Relaxed crystal structures

UFe2Si2 (I4/mmm), relaxed in r2SCAN:
{"group": "I4/mmm", "cell": {"a": 3.963, "c": 9.95}, "sites": [["U", "2a", 0, 0, 0], ["Fe", "4d", 0, 0.5, 0.25], ["Si", "4e", 0, 0, 0.3818]]}

ZrFe3Si2 (Pmmn), relaxed in r2SCAN:
{"group": "Pmmn", "origin": 2, "cell": {"a": 11.219, "b": 3.359, "c": 13.044}, "sites": [["Zr", "2b", 0.25, 0.75, 0.4666], ["Zr", "4f", 0.5742, 0.25, 0.7954], ["Fe", "2a", 0.25, 0.25, 0.2936], ["Fe", "2a", 0.25, 0.25, 0.828], ["Fe", "2b", 0.25, 0.75, 1.0003], ["Fe", "4f", 0.6242, 0.25, 0.3015], ["Fe", "4f", 0.4186, 0.25, 1.0058], ["Fe", "4f", 0.449, 0.25, 0.5631], ["Si", "2a", 0.25, 0.25, 0.1223], ["Si", "2a", 0.25, 0.25, 0.6356], ["Si", "4f", 0.5941, 0.25, 0.1216], ["Si", "4f", 0.4253, 0.25, 0.3784]]}

PuRh2Si2 (I4/mmm), relaxed in r2SCAN:
{"group": "I4/mmm", "cell": {"a": 4.041, "c": 10.152}, "sites": [["Pu", "2a", 0, 0, 0], ["Rh", "4d", 0, 0.5, 0.25], ["Si", "4e", 0, 0, 0.3762]]}

Np2Ni3Si5 (Ibam), relaxed in r2SCAN:
{"group": "Ibam", "cell": {"a": 9.578, "b": 11.201, "c": 5.668}, "sites": [["Np", "8j", 0.2366, 0.3693, 0], ["Ni", "4a", 0, 0, 0.25], ["Ni", "8j", 0.1109, 0.6346, 0], ["Si", "4b", 0.5, 0, 0.25], ["Si", "8g", 0, 0.2346, 0.25], ["Si", "8j", 0.1507, 0.1074, 0]]}
